Relaxed crystal structures

TlSbTe2 (R-3m), relaxed in rev-vdW-DF2:
{"group": "R-3m", "cell": {"a": 4.467, "c": 23.476}, "sites": [["Tl", "3a", 0, 0, 0], ["Sb", "3b", 0, 0, 0.5], ["Te", "6c", 0, 0, 0.2404]]}

Pb3Bi2Te6 (R-3m), relaxed in rev-vdW-DF2:
{"group": "R-3m", "cell": {"a": 4.517, "c": 64.435}, "sites": [["Pb", "3a", 0, 0, 0], ["Pb", "6c", 0, 0, 0.2734], ["Bi", "6c", 0, 0, 0.4541], ["Te", "6c", 0, 0, 0.3632], ["Te", "6c", 0, 0, 0.0897], ["Te", "6c", 0, 0, 0.1865]]}

Tl2BiSbTe4 (R-3m), relaxed in rev-vdW-DF2:
{"group": "R-3m", "cell": {"a": 4.51, "c": 47.096}, "sites": [["Bi", "3a", 0, 0, 0], ["Sb", "3b", 0, 0, 0.5], ["Tl", "6c", 0, 0, 0.249], ["Te", "6c", 0, 0, 0.3715], ["Te", "6c", 0, 0, 0.1304]]}

Pb3Bi2Te6 (R-3m), relaxed in r2SCAN:
{"group": "R-3m", "cell": {"a": 4.524, "c": 65.617}, "sites": [["Pb", "3a", 0, 0, 0], ["Pb", "6c", 0, 0, 0.2744], ["Bi", "6c", 0, 0, 0.4522], ["Te", "6c", 0, 0, 0.3627], ["Te", "6c", 0, 0, 0.0882], ["Te", "6c", 0, 0, 0.1894]]}
